Relaxed structures from a DFT study of these cases:
- interstitial Al in NbN (P-6m2)
- dissolved Al in NbN (P-6m2)
- Al on Nb's site in NbN (P-6m2)
- Al on N's site in NbN (P-6m2)
- Al migration by the interstitial mechanism in NbN (P-6m2)
- Al migration by the vacancy mechanism in NbN (P-6m2)
- a neutral N vacancy in NbN (P-6m2)

They can include metastable forms and reference structures, such as a clean host or a free molecule. Learned potentials proposed many of the starting structures, and made any amorphous part.

The perfect supercell (64 N and 64 Nb atoms), relaxed in r2SCAN:
128
Lattice="0 0 11.5042 11.8125 0 0 -5.9062 10.2299 0" pbc="T T T"
Nb 2.95 -0.001 -0.001
Nb 5.903 -0.001 -0.001
Nb 8.856 -0.001 -0.001
Nb 11.809 -0.001 -0.001
Nb 1.473 2.557 -0.001
Nb 4.426 2.557 -0.001
Nb 7.38 2.557 -0.001
Nb 10.333 2.557 -0.001
Nb -0.003 5.114 -0.001
Nb 2.95 5.114 -0.001
Nb 5.903 5.114 -0.001
Nb 8.856 5.114 -0.001
Nb -1.48 7.672 -0.001
Nb 1.473 7.672 -0.001
Nb 4.426 7.672 -0.001
Nb 7.379 7.672 -0.001
N -0.004 1.705 1.437
N 2.949 1.705 1.437
N 5.902 1.705 1.437
N 8.855 1.705 1.437
N -1.481 4.262 1.437
N 1.472 4.263 1.437
N 4.425 4.263 1.437
N 7.378 4.262 1.437
N -2.957 6.82 1.437
N -0.004 6.82 1.437
N 2.949 6.82 1.437
N 5.902 6.82 1.437
N -4.434 9.377 1.437
N -1.481 9.377 1.437
N 1.472 9.377 1.437
N 4.425 9.377 1.437
Nb 2.95 -0.001 2.875
Nb 5.903 -0.001 2.875
Nb 8.856 -0.001 2.875
Nb 11.809 -0.001 2.875
Nb 1.473 2.557 2.875
Nb 4.426 2.557 2.875
Nb 7.379 2.557 2.875
Nb 10.332 2.557 2.875
Nb -0.003 5.114 2.875
Nb 2.95 5.114 2.875
Nb 5.903 5.114 2.875
Nb 8.856 5.114 2.875
Nb -1.48 7.672 2.875
Nb 1.473 7.672 2.875
Nb 4.426 7.672 2.875
Nb 7.379 7.672 2.875
N -0.004 1.705 4.313
N 2.949 1.705 4.313
N 5.902 1.705 4.313
N 8.855 1.705 4.313
N -1.481 4.262 4.313
N 1.472 4.263 4.313
N 4.425 4.263 4.313
N 7.378 4.263 4.313
N -2.957 6.82 4.313
N -0.004 6.82 4.313
N 2.949 6.82 4.313
N 5.902 6.82 4.313
N -4.434 9.377 4.313
N -1.481 9.377 4.313
N 1.472 9.377 4.313
N 4.425 9.377 4.313
Nb 2.95 -0.001 5.751
Nb 5.903 -0.001 5.751
Nb 8.856 -0.001 5.751
Nb 11.809 -0.001 5.751
Nb 1.473 2.557 5.751
Nb 4.426 2.557 5.751
Nb 7.379 2.557 5.751
Nb 10.333 2.557 5.751
Nb -0.003 5.115 5.751
Nb 2.95 5.115 5.751
Nb 5.903 5.115 5.751
Nb 8.856 5.114 5.751
Nb -1.48 7.672 5.751
Nb 1.473 7.672 5.751
Nb 4.426 7.672 5.751
Nb 7.379 7.672 5.751
N -0.004 1.705 7.189
N 2.949 1.705 7.189
N 5.902 1.705 7.189
N 8.855 1.705 7.189
N -1.481 4.262 7.189
N 1.472 4.262 7.189
N 4.425 4.263 7.189
N 7.378 4.263 7.189
N -2.957 6.82 7.189
N -0.004 6.82 7.189
N 2.949 6.82 7.189
N 5.902 6.82 7.189
N -4.434 9.377 7.189
N -1.481 9.377 7.189
N 1.472 9.377 7.189
N 4.425 9.377 7.189
Nb 2.95 -0.001 8.627
Nb 5.903 -0.001 8.627
Nb 8.856 -0.001 8.627
Nb 11.809 -0.001 8.627
Nb 1.473 2.557 8.627
Nb 4.426 2.557 8.627
Nb 7.379 2.557 8.627
Nb 10.332 2.557 8.627
Nb -0.003 5.114 8.627
Nb 2.95 5.114 8.627
Nb 5.903 5.114 8.627
Nb 8.856 5.114 8.627
Nb -1.48 7.672 8.627
Nb 1.473 7.672 8.627
Nb 4.426 7.672 8.627
Nb 7.379 7.672 8.627
N -0.004 1.705 10.065
N 2.949 1.705 10.065
N 5.902 1.705 10.065
N 8.855 1.705 10.065
N -1.481 4.262 10.065
N 1.472 4.262 10.065
N 4.425 4.263 10.065
N 7.379 4.263 10.065
N -2.957 6.82 10.065
N -0.004 6.82 10.065
N 2.949 6.82 10.065
N 5.902 6.82 10.065
N -4.434 9.377 10.065
N -1.481 9.377 10.065
N 1.472 9.377 10.065
N 4.425 9.377 10.065
